Relaxed surfaces of TiV2MoO10 (P21)

Miller indices refer to the conventional cell with roughly a = 5.4 Å, b = 6.7 Å, c = 11.6 Å, beta = 90.0°. A slab's termination, or an adsorbate's site, needn't be the most stable one. Unless it was free, the lattice is the bulk crystal's, which may come from another functional.

A (001) slab (2 Mo, 20 O, 2 Ti and 4 V atoms), relaxed in r2SCAN+rVV10:
28
Lattice="5.3534 0 0 0 6.7517 0 0 0 27.4112" pbc="T T F"
O 1.362 4.616 7.545
V 1.765 4.969 9.022
O 3.321 5.799 9.044
O 0.544 5.946 9.765
O 1.802 3.471 10.008
Ti 4.294 6.627 10.345
O 2.691 1.06 10.643
O 5.329 1.545 10.647
Mo 1.508 2.178 11.288
O 4.017 5.729 11.877
O 3.093 3.146 12.35
O 0.43 3.632 12.344
V 4.278 4.23 12.764
O 1.354 1.197 12.948
O 4.239 4.573 14.463
V 1.315 0.854 14.647
O 5.163 0.256 15.067
O 2.5 6.522 15.061
O 1.577 2.354 15.535
Mo 4.085 5.554 16.123
O 2.902 4.436 16.768
O 0.265 4.921 16.765
Ti 1.299 3.251 17.066
O 3.791 0.095 17.403
O 5.049 2.57 17.646
V 3.828 1.594 18.389
O 2.272 2.423 18.367
O 4.231 1.24 19.867

A (001) slab with H added as an adsorbate (1 H, 2 Mo, 20 O, 2 Ti and 4 V atoms, net moment 1 μB), relaxed in r2SCAN+rVV10 with the first 21 atoms held:
29
Lattice="5.3534 0 0 0 6.7517 0 0 0 27.4112" pbc="T T F"
O 1.362 4.616 6.295
V 1.765 4.969 7.772
O 3.321 5.799 7.794
O 0.544 5.946 8.515
O 1.802 3.471 8.758
Ti 4.294 6.627 9.095
O 2.691 1.06 9.393
O 5.329 1.545 9.397
Mo 1.508 2.178 10.038
O 4.017 5.729 10.627
O 3.093 3.146 11.1
O 0.43 3.632 11.094
V 4.278 4.23 11.514
O 1.354 1.197 11.698
O 4.239 4.573 13.213
V 1.315 0.854 13.397
O 5.163 0.256 13.817
O 2.5 6.522 13.811
O 1.577 2.354 14.285
Mo 4.085 5.554 14.873
O 0.265 4.921 15.515
Ti 1.161 3.152 15.83
O 2.777 4.469 15.872
O 3.672 0.016 16.294
O 4.876 2.529 16.29
H 2.687 4.966 16.703
O 2.092 2.302 17.137
V 3.702 1.543 17.154
O 4.183 1.3 18.635

A (001) slab (2 Mo, 20 O, 2 Ti and 4 V atoms), relaxed in HSE06+D4 with the first 21 atoms held:
28
Lattice="5.3534 0 0 0 6.7517 0 0 0 27.4112" pbc="T T F"
O 1.362 4.616 6.295
V 1.765 4.969 7.772
O 3.321 5.799 7.794
O 0.544 5.946 8.515
O 1.802 3.471 8.758
Ti 4.294 6.627 9.095
O 2.691 1.06 9.393
O 5.329 1.545 9.397
Mo 1.508 2.178 10.038
O 4.017 5.729 10.627
O 3.093 3.146 11.1
O 0.43 3.632 11.094
V 4.278 4.23 11.514
O 1.354 1.197 11.698
O 4.239 4.573 13.213
V 1.315 0.854 13.397
O 5.163 0.256 13.817
O 2.5 6.522 13.811
O 1.577 2.354 14.285
Mo 4.085 5.554 14.873
O 0.265 4.921 15.515
O 2.907 4.458 15.499
Ti 1.301 3.256 15.8
O 3.807 0.1 16.127
O 5.088 2.559 16.422
V 3.843 1.593 17.117
O 2.314 2.442 17.065
O 4.199 1.225 18.585
